Relaxed structures: Fd-3m Gd2Sn2O7(110) on Fm-3m PbSe(110)

1 cell of Gd2Sn2O7(110) on 3 of PbSe(110), with [1-10] along [1-1-2]; the film is strained by +2.1% and +2.1% in the plane and −1.3% along its normal. The learned potential PET-MAD placed the film on the substrate, for up to three pairs of terminations. DFT then relaxed up to 6 Å on each side of the interface, with the rest of the substrate held and the rest of the film rigid, and the same atoms of each slab alone.

The interface (20 Gd, 70 O, 33 Pb, 33 Se and 20 Sn atoms), relaxed in r2SCAN+rVV10:
176
Lattice="4.3452 6.145 0 -8.6904 6.145 0 0 0 56" pbc="T T F"
Se -0.003 2.987 6.947
Se -4.348 9.132 6.947
Se -0.003 9.132 6.947
Pb 0.002 0.197 6.985
Pb -4.344 6.342 6.985
Pb 0.002 6.342 6.985
Pb -2.175 3.083 8.891
Pb 2.17 3.083 8.891
Se -6.516 6.138 8.915
Se -2.171 6.138 8.915
Se 2.174 6.138 8.915
Pb -2.175 9.228 8.891
Pb 0.001 0.026 11.298
Se 0.002 3.039 11.299
Pb -4.344 6.171 11.298
Pb 0.001 6.171 11.298
Se -4.343 9.184 11.299
Se 0.002 9.185 11.299
Pb -2.173 3.072 13.381
Pb 2.173 3.073 13.381
Se -6.518 6.145 13.381
Se -2.173 6.145 13.381
Se 2.173 6.145 13.381
Pb -2.173 9.217 13.381
Pb 0 0 15.553
Se -4.345 3.072 15.553
Se 0 3.072 15.553
Pb -4.345 6.145 15.553
Pb 0 6.145 15.553
Se -4.345 9.217 15.553
Pb -2.173 3.072 17.726
Pb 2.173 3.073 17.726
Se -6.518 6.145 17.726
Se -2.173 6.145 17.726
Se 2.173 6.145 17.726
Pb -2.173 9.217 17.726
Pb 0 0 19.898
Se -4.345 3.072 19.898
Se 0 3.072 19.898
Pb -4.345 6.145 19.898
Pb 0 6.145 19.898
Se -4.345 9.217 19.898
Pb -2.173 3.072 22.071
Pb 2.173 3.073 22.071
Se -6.518 6.145 22.071
Se -2.173 6.145 22.071
Se 2.173 6.145 22.071
Pb -2.173 9.217 22.071
Se -4.301 3.109 24.145
Pb 0.04 6.098 24.143
Pb -4.358 6.157 24.143
Se 0.001 3.068 24.191
Se -4.343 9.237 24.205
Pb -4.328 12.203 24.191
Se -2.065 6.149 26.438
Pb 1.974 3.038 26.513
Se -6.508 6.145 26.456
Se 1.942 6.129 26.478
Pb -1.914 9.238 26.463
Pb -2.171 3.015 26.615
Pb -4.196 6.099 28.254
Se -4.231 9.247 28.28
Pb -0.049 6.013 28.529
Se -0.032 3.145 28.611
Se -4.304 3.201 28.607
Pb 4.234 6.119 28.568
O -4.066 11.517 30.624
O -6.091 7.973 30.755
Sn -4.165 8.73 30.808
Gd -6.181 5.69 31.029
O -3.725 6.701 30.977
O -2.229 9.379 31.204
O -4.594 4.606 32.401
O -0.82 1.975 32.559
Gd 1.429 2.642 32.611
Sn -2.973 5.85 32.64
O -1.194 6.832 32.603
O -4.706 9.407 32.609
O 1.577 4.874 32.66
Gd 3.63 5.781 32.675
Sn -0.932 8.838 32.652
O -7.145 6.424 32.791
O 0.545 8.297 33.947
O -1.975 4.703 33.953
Sn -1.777 2.64 34.25
Gd 0.358 5.735 34.247
O -3.918 6.769 34.15
O -2.009 9.432 34.242
Sn -4.035 8.862 34.452
Gd -6.268 5.824 34.635
O 0.132 3.271 34.738
O 2.612 6.776 34.734
O -6.016 8.328 34.725
O -4.188 10.898 34.759
Sn 1.399 2.733 36.243
O -2.58 3.204 36.155
O -0.757 6.542 36.192
O -3.279 8.268 36.237
Gd -0.669 8.82 36.238
O 1.76 4.755 36.283
O -5.022 4.96 36.309
Gd -2.891 5.753 36.267
Sn 3.546 5.772 36.252
O -7.634 6.793 36.26
O 0.148 3.232 37.772
O 2.67 6.786 37.771
O -6.016 8.309 37.771
O -4.19 10.902 37.77
Gd -6.192 5.769 38.049
Sn -4.02 8.843 38.049
Sn -1.847 2.699 38.051
Gd 0.325 5.772 38.052
O -2.018 4.758 38.33
O -3.848 6.784 38.328
O 0.503 8.312 38.33
O -2.024 9.377 38.328
O -1.083 2.147 39.869
Gd 1.411 2.695 39.869
O -4.775 4.772 39.871
O 1.426 4.992 39.869
Sn -2.934 5.771 39.87
Gd 3.585 5.769 39.87
O -7.291 6.548 39.87
O -1.089 6.77 39.868
Sn -0.761 8.844 39.87
O -4.782 9.393 39.87
O -2.018 4.757 41.409
O -3.848 6.786 41.41
O 0.502 8.309 41.41
O -2.024 9.377 41.411
Sn -1.847 2.698 41.688
Gd -6.193 5.772 41.691
Gd 0.325 5.769 41.688
Sn -4.019 8.844 41.69
O 0.149 3.232 41.967
O 2.669 6.784 41.967
O -6.015 8.312 41.968
O -4.19 10.903 41.969
Sn 1.411 2.699 43.509
O -2.609 3.248 43.509
O 1.742 4.772 43.51
O -5.092 4.992 43.508
Gd -2.933 5.769 43.509
Sn 3.584 5.771 43.509
O -0.774 6.548 43.509
O -7.607 6.77 43.507
O -3.256 8.293 43.508
Gd -0.761 8.841 43.508
O 0.136 3.26 45.009
O 2.629 6.789 45.008
O -6.024 8.284 45.003
O -4.159 10.918 45.005
Gd -6.276 5.828 45.168
Sn -4.036 8.853 45.262
Gd 0.375 5.738 45.44
Sn -1.786 2.656 45.478
O -3.919 6.753 45.534
O -2.016 9.445 45.529
O -2.015 4.715 45.77
O 0.54 8.335 45.764
O 1.588 4.879 46.993
O -7.149 6.448 47.044
O -4.797 9.39 47.01
Gd 1.433 2.681 47.083
Gd 3.609 5.759 47.086
Sn -2.985 5.907 47.111
O -1.18 6.838 47.088
Sn -0.908 8.848 47.108
O -0.804 1.962 47.179
O -4.604 4.647 47.402
O -3.844 6.857 48.666
O -2.091 9.335 48.666
Gd -6.193 5.779 48.774
Sn -4.163 8.947 48.83
O -6.067 8.159 49.081
O -4.056 11.005 49.08

The strained slab of Fd-3m Gd2Sn2O7(110) alone (20 Gd, 70 O and 20 Sn atoms), relaxed in r2SCAN+rVV10:
110
Lattice="4.3452 6.145 0 -8.6904 6.145 0 0 0 32" pbc="T T F"
O -6.04 8.166 6.756
O -4.048 10.985 6.756
Gd -6.146 5.746 7.032
Sn -4.141 8.938 7.016
O -3.826 6.86 7.185
O -2.077 9.333 7.186
O -4.58 4.639 8.406
O -0.773 1.947 8.664
Gd 1.47 2.665 8.744
Gd 3.643 5.738 8.744
Sn -2.993 5.913 8.747
Sn -0.907 8.863 8.747
O 1.596 4.88 8.791
O -7.108 6.427 8.786
O -1.202 6.859 8.778
O -4.744 9.364 8.847
O -1.994 4.705 10.035
O 0.564 8.326 10.037
Sn -1.763 2.647 10.338
Gd 0.352 5.759 10.349
O -3.921 6.752 10.32
O -2.006 9.459 10.321
Sn -4.025 8.856 10.622
Gd -6.283 5.844 10.719
O 0.138 3.289 10.837
O 2.609 6.785 10.835
O -6.02 8.306 10.873
O -4.172 10.92 10.871
O -2.575 3.221 12.262
O -0.762 6.548 12.299
Sn 1.388 2.744 12.361
O 1.761 4.763 12.398
O -5.051 4.973 12.401
Gd -2.89 5.723 12.357
Sn 3.541 5.788 12.358
O -7.646 6.807 12.37
O -3.231 8.293 12.368
Gd -0.69 8.829 12.354
O 0.143 3.244 13.884
O 2.665 6.797 13.883
O -6.021 8.321 13.884
O -4.195 10.913 13.883
Sn -1.852 2.711 14.163
Gd -6.197 5.78 14.162
Gd 0.32 5.784 14.164
Sn -4.025 8.854 14.161
O -2.023 4.769 14.442
O -3.854 6.795 14.44
O 0.498 8.324 14.442
O -2.029 9.389 14.44
O -1.088 2.159 15.981
Gd 1.406 2.707 15.982
O -4.78 4.783 15.984
O 1.421 5.004 15.981
Sn -2.939 5.782 15.982
Gd 3.58 5.78 15.982
O -7.296 6.56 15.982
O -1.094 6.781 15.981
Sn -0.766 8.855 15.982
O -4.787 9.405 15.982
O -2.023 4.768 17.522
O -3.853 6.797 17.522
O 0.497 8.321 17.522
O -2.029 9.389 17.523
Sn -1.852 2.709 17.8
Gd -6.198 5.784 17.803
Gd 0.32 5.78 17.8
Sn -4.025 8.856 17.802
O 0.144 3.243 18.079
O 2.664 6.795 18.079
O -6.02 8.324 18.081
O -4.195 10.914 18.081
Sn 1.406 2.71 19.621
O -2.614 3.26 19.621
O 1.737 4.783 19.622
O -5.097 5.004 19.62
Gd -2.938 5.78 19.621
Sn 3.579 5.782 19.621
O -0.779 6.56 19.621
O -7.612 6.781 19.62
O -3.261 8.304 19.62
Gd -0.766 8.852 19.62
O 0.131 3.271 21.121
O 2.624 6.8 21.12
O -6.029 8.295 21.115
O -4.165 10.93 21.117
Gd -6.281 5.84 21.28
Sn -4.041 8.865 21.374
Sn -1.791 2.668 21.59
Gd 0.37 5.75 21.553
O -3.924 6.764 21.646
O -2.021 9.456 21.641
O -2.02 4.726 21.882
O 0.535 8.346 21.877
O 1.583 4.89 23.105
O -4.802 9.401 23.122
Gd 1.428 2.692 23.196
Gd 3.604 5.771 23.199
Sn -2.99 5.918 23.223
O -7.154 6.46 23.157
O -1.185 6.849 23.2
Sn -0.913 8.86 23.22
O -0.809 1.973 23.291
O -4.609 4.658 23.515
O -3.849 6.868 24.779
O -2.096 9.347 24.778
Gd -6.198 5.79 24.886
Sn -4.168 8.958 24.942
O -6.072 8.171 25.193
O -4.061 11.016 25.192
